Relaxed structures: R-3 ZnPdF6(0001) on R-3m MgCN2(01-12)

4 cells of ZnPdF6(0001) on 5 of MgCN2(01-12), with [11-20] along [01-1-1]; the film is strained by +4.1% and −3.8% in the plane and +0.1% along its normal. The learned potential PET-MAD placed the film on the substrate, for up to three pairs of terminations. DFT then relaxed up to 6 Å on each side of the interface, with the rest of the substrate held and the rest of the film rigid, and the same atoms of each slab alone.

The interface (35 C, 96 F, 35 Mg, 70 N, 16 Pd and 16 Zn atoms), relaxed in r2SCAN+rVV10:
268
Lattice="0 5.0642 0 -16.2143 0 0 0 0 48" pbc="T T F"
N -14.594 2.479 6.749
N -11.352 2.479 6.749
N -8.109 2.479 6.749
N -4.866 2.479 6.749
N -1.623 2.479 6.749
C -14.593 1.314 7.075
C -11.35 1.314 7.075
C -8.107 1.314 7.075
C -4.864 1.314 7.075
C -1.621 1.314 7.075
Mg -12.973 3.781 7.189
Mg -9.73 3.781 7.189
Mg -6.487 3.781 7.189
Mg -3.244 3.781 7.189
Mg -0.001 3.781 7.189
N -14.593 0.133 7.443
N -11.351 0.133 7.443
N -8.108 0.133 7.443
N -4.865 0.133 7.443
N -1.622 0.133 7.443
N -12.973 3.556 9.322
N -9.73 3.556 9.322
N -6.487 3.556 9.322
N -3.244 3.556 9.322
N -0.001 3.556 9.322
C -12.973 2.411 9.735
C -9.73 2.411 9.735
C -6.487 2.411 9.735
C -3.244 2.411 9.735
C -0.001 2.411 9.735
Mg -14.594 4.945 9.684
Mg -11.351 4.945 9.684
Mg -8.108 4.945 9.684
Mg -4.866 4.945 9.684
Mg -1.623 4.945 9.684
N -12.972 1.263 10.147
N -9.729 1.263 10.147
N -6.486 1.263 10.147
N -3.244 1.263 10.147
N -0.001 1.263 10.147
N -14.593 4.582 11.866
N -11.35 4.582 11.866
N -8.107 4.582 11.866
N -4.864 4.582 11.866
N -1.621 4.582 11.866
Mg -12.971 0.911 12.319
Mg -9.729 0.911 12.319
Mg -6.486 0.911 12.319
Mg -3.243 0.911 12.319
Mg 0 0.911 12.319
C -14.593 3.443 12.319
C -11.35 3.443 12.319
C -8.107 3.443 12.319
C -4.864 3.443 12.319
C -1.621 3.443 12.319
N -14.593 2.304 12.773
N -11.35 2.304 12.773
N -8.107 2.304 12.773
N -4.864 2.304 12.773
N -1.621 2.304 12.773
N -12.971 0.556 14.476
N -9.729 0.556 14.476
N -6.486 0.556 14.476
N -3.243 0.556 14.476
N 0 0.556 14.476
Mg -14.593 1.949 14.929
Mg -11.35 1.949 14.929
Mg -8.107 1.949 14.929
Mg -4.864 1.949 14.929
Mg -1.621 1.949 14.929
C -12.971 4.481 14.929
C -9.729 4.481 14.929
C -6.486 4.481 14.929
C -3.243 4.481 14.929
C 0 4.481 14.929
N -12.971 3.343 15.382
N -9.729 3.343 15.382
N -6.486 3.343 15.382
N -3.243 3.343 15.382
N 0 3.343 15.382
N -14.593 1.594 17.085
N -11.35 1.594 17.085
N -8.107 1.594 17.085
N -4.864 1.594 17.085
N -1.621 1.594 17.085
C -14.593 0.456 17.538
C -11.35 0.456 17.538
C -8.107 0.456 17.538
C -4.864 0.456 17.538
C -1.621 0.456 17.538
Mg -12.971 2.988 17.538
Mg -9.729 2.988 17.538
Mg -6.486 2.988 17.538
Mg -3.243 2.988 17.538
Mg 0 2.988 17.538
N -14.593 4.381 17.991
N -11.35 4.381 17.991
N -8.107 4.381 17.991
N -4.864 4.381 17.991
N -1.621 4.381 17.991
N -12.965 2.615 19.715
N -3.233 2.644 19.723
N -9.72 2.666 19.714
N -6.493 2.671 19.717
N -0.01 2.654 19.715
C -16.212 1.481 20.085
C -12.974 1.467 20.136
C -9.743 1.521 20.148
C -6.482 1.514 20.122
C -3.23 1.486 20.122
Mg -14.619 4.01 20.191
Mg -11.341 4.035 20.153
Mg -4.866 4.048 20.164
Mg -1.601 4.039 20.214
Mg -8.104 4.08 20.175
N -16.198 0.323 20.43
N -3.229 0.332 20.515
N -6.472 0.364 20.519
N -12.979 0.319 20.554
N -9.769 0.381 20.58
N -4.854 3.775 22.336
N -14.623 3.638 22.362
N -11.316 3.723 22.353
N -8.125 3.837 22.356
N -1.58 3.766 22.447
C -8.101 2.638 22.633
C -4.822 2.583 22.638
Mg -3.218 0.055 22.738
C -14.634 2.451 22.691
C -1.578 2.547 22.659
C -11.406 2.573 22.738
Mg -13.052 5.027 22.689
N -1.569 1.361 22.839
N -8.083 1.455 22.849
Mg -9.688 0.118 22.859
Mg -6.471 0.096 22.869
N -4.793 1.41 22.921
N -14.641 1.282 23.003
N -11.495 1.411 23.131
Mg -0.038 5.026 23.431
F -12.565 4.648 24.805
F -6.822 4.92 24.795
F -9.633 0.378 24.936
Zn -11.883 1.377 25.148
F -15.104 4.566 25.136
F -4.185 4.905 25.117
F -1.331 5.013 25.109
F -16.175 2.195 25.204
F -2.633 2.321 25.22
F -5.533 2.497 25.151
F -13.587 2.302 25.265
F -10.625 2.875 25.341
F -8.05 2.673 25.403
Zn -4.165 1.553 26.162
Pd -5.634 4.087 26.237
Pd -1.277 1.471 26.299
Pd -9.385 1.769 26.311
Pd -13.712 3.95 26.292
F -10.946 0.798 27.091
F -13.624 0.574 27.294
F -2.73 0.639 27.389
F -8.174 0.719 27.372
F -5.501 0.678 27.379
F -4.095 3.174 27.435
F -12.243 3.319 27.406
F -0.023 0.615 27.453
F -1.339 3.042 27.451
F -6.788 3.224 27.545
F -14.895 3.176 27.593
F -9.404 3.187 27.617
Zn -14.877 1.47 28.62
Zn -6.833 1.527 28.631
Zn -2.699 3.994 28.605
Zn -10.86 4.088 28.593
F -10.854 2.364 29.745
F -2.747 2.364 29.745
F -14.908 4.896 29.745
F -6.801 4.896 29.745
F -13.481 2.321 29.751
F -5.374 2.321 29.751
F -16.195 2.469 29.769
F -8.087 2.469 29.769
F -9.427 4.853 29.751
F -1.32 4.853 29.751
F -12.141 5.001 29.769
F -4.034 5.001 29.769
Pd -12.157 1.515 30.876
Pd -4.05 1.515 30.876
Pd -16.211 4.047 30.876
Pd -8.104 4.047 30.876
F -8.119 0.559 31.985
F -0.012 0.559 31.985
F -13.457 0.663 32.008
F -10.831 0.71 32.001
F -5.35 0.663 32.008
F -2.724 0.71 32.001
F -12.172 3.092 31.985
F -4.065 3.092 31.985
F -14.885 3.242 32.001
F -9.403 3.195 32.008
F -6.778 3.242 32.001
F -1.296 3.195 32.008
Zn -9.456 1.513 33.155
Zn -1.349 1.513 33.155
Zn -13.509 4.045 33.155
Zn -5.402 4.045 33.155
F -16.183 2.321 34.307
F -8.076 2.321 34.307
F -13.556 2.364 34.301
F -5.449 2.364 34.301
F -10.79 2.469 34.325
F -2.683 2.469 34.325
F -12.13 4.853 34.307
F -9.503 4.896 34.301
F -4.022 4.853 34.307
F -1.396 4.896 34.301
F -14.843 5.001 34.325
F -6.736 5.001 34.325
Pd -14.86 1.515 35.432
Pd -6.752 1.515 35.432
Pd -10.806 4.047 35.432
Pd -2.699 4.047 35.432
F -10.821 0.559 36.541
F -2.714 0.559 36.541
F -14.875 3.092 36.541
F -6.768 3.092 36.541
F -16.159 0.663 36.564
F -13.534 0.71 36.556
F -8.052 0.663 36.564
F -5.427 0.71 36.556
F -12.106 3.195 36.564
F -9.48 3.242 36.556
F -3.998 3.195 36.564
F -1.373 3.242 36.556
Zn -16.149 4.052 37.648
Zn -8.042 4.052 37.648
Zn -12.148 1.537 37.701
Zn -4.041 1.537 37.701
F -16.145 2.377 38.796
F -8.038 2.377 38.796
F -14.797 4.862 38.817
F -6.69 4.862 38.817
F -13.464 2.419 38.857
F -5.357 2.419 38.857
F -12.069 4.876 38.948
F -3.962 4.876 38.948
F -10.703 2.388 38.981
F -2.596 2.388 38.981
F -9.365 4.954 38.977
F -1.258 4.954 38.977
Pd -9.219 1.54 40.05
Pd -1.112 1.54 40.05
Pd -13.564 4.02 40.022
Pd -5.457 4.02 40.022
Zn -10.75 4.078 40.308
Zn -2.643 4.078 40.308
F -13.473 0.464 41.106
F -5.366 0.464 41.106
F -16.01 0.781 41.089
F -7.903 0.781 41.089
F -9.288 3.087 41.149
F -1.181 3.087 41.149
F -14.867 3.253 41.062
F -6.76 3.253 41.062
F -10.491 0.719 41.231
F -2.384 0.719 41.231
F -12.249 3.22 41.174
F -4.142 3.22 41.174

The strained slab of R-3 ZnPdF6(0001) alone (96 F, 16 Pd and 16 Zn atoms), relaxed in r2SCAN+rVV10:
128
Lattice="0 5.0642 0 -16.2143 0 0 0 0 30.24" pbc="T T F"
F -12.471 4.831 7.048
F -4.364 4.831 7.048
F -10.699 2.337 7.114
F -2.592 2.337 7.114
F -13.684 2.466 7.149
F -5.577 2.466 7.149
F -9.465 0.032 7.185
F -1.358 0.031 7.185
F -16.18 2.31 7.243
F -8.073 2.311 7.243
F -15.056 4.795 7.219
F -6.948 4.795 7.218
Zn -12.203 1.474 7.94
Zn -4.096 1.474 7.94
Pd -13.737 4.019 8.239
Pd -5.63 4.018 8.239
Pd -9.384 1.537 8.27
Pd -1.277 1.536 8.27
F -13.583 0.599 9.306
F -5.476 0.598 9.306
F -10.892 0.677 9.331
F -2.785 0.677 9.331
F -12.259 3.163 9.298
F -4.152 3.162 9.298
F -9.475 3.133 9.442
F -1.368 3.132 9.442
F -8.154 0.684 9.47
F -0.047 0.684 9.47
F -14.916 3.192 9.492
F -6.81 3.192 9.492
Zn -10.811 4.028 10.532
Zn -2.704 4.028 10.532
Zn -14.917 1.513 10.605
Zn -6.81 1.513 10.605
F -13.477 2.322 11.718
F -5.37 2.322 11.718
F -10.851 2.365 11.712
F -2.743 2.365 11.712
F -16.191 2.47 11.736
F -8.084 2.47 11.736
F -14.904 4.897 11.712
F -9.424 4.854 11.718
F -6.797 4.897 11.712
F -1.317 4.854 11.718
F -12.137 5.002 11.736
F -4.03 5.002 11.736
Pd -12.154 1.516 12.843
Pd -4.046 1.516 12.843
Pd -16.207 4.048 12.843
Pd -8.1 4.048 12.843
F -8.115 0.561 13.952
F -0.008 0.561 13.952
F -13.453 0.664 13.975
F -10.828 0.711 13.968
F -5.346 0.664 13.975
F -2.721 0.711 13.968
F -12.169 3.093 13.952
F -4.062 3.093 13.952
F -14.882 3.243 13.968
F -9.4 3.196 13.975
F -6.774 3.243 13.968
F -1.293 3.196 13.975
Zn -9.452 1.514 15.122
Zn -1.345 1.514 15.122
Zn -13.506 4.046 15.122
Zn -5.399 4.046 15.122
F -16.18 2.322 16.274
F -8.073 2.322 16.274
F -13.553 2.365 16.268
F -5.446 2.365 16.268
F -10.786 2.47 16.292
F -2.679 2.47 16.292
F -12.126 4.854 16.274
F -9.499 4.897 16.268
F -4.019 4.854 16.274
F -1.392 4.897 16.268
F -14.84 5.002 16.292
F -6.733 5.002 16.292
Pd -14.856 1.516 17.399
Pd -6.749 1.516 17.399
Pd -10.803 4.048 17.399
Pd -2.695 4.048 17.399
F -10.818 0.561 18.508
F -2.711 0.561 18.508
F -16.156 0.664 18.531
F -13.53 0.711 18.523
F -8.049 0.664 18.531
F -5.423 0.711 18.523
F -14.871 3.093 18.508
F -6.764 3.093 18.508
F -12.102 3.196 18.531
F -9.477 3.243 18.523
F -3.995 3.196 18.531
F -1.37 3.243 18.523
Zn -16.146 4.053 19.615
Zn -8.039 4.053 19.615
Zn -12.145 1.538 19.668
Zn -4.038 1.538 19.668
F -16.142 2.378 20.763
F -13.461 2.42 20.824
F -8.035 2.378 20.763
F -5.354 2.42 20.824
F -14.793 4.863 20.784
F -6.686 4.863 20.784
F -10.7 2.39 20.948
F -2.593 2.39 20.948
F -12.065 4.877 20.915
F -3.958 4.877 20.915
F -9.362 4.955 20.944
F -1.255 4.955 20.944
Pd -9.216 1.541 22.017
Pd -1.108 1.541 22.017
Pd -13.56 4.021 21.99
Pd -5.453 4.021 21.99
Zn -10.747 4.079 22.275
Zn -2.64 4.079 22.275
F -14.864 3.254 23.029
F -6.756 3.254 23.029
F -13.469 0.465 23.073
F -5.362 0.465 23.073
F -16.006 0.782 23.056
F -7.899 0.782 23.056
F -9.285 3.088 23.116
F -1.177 3.088 23.116
F -12.245 3.221 23.141
F -4.138 3.221 23.141
F -10.488 0.72 23.198
F -2.38 0.72 23.198
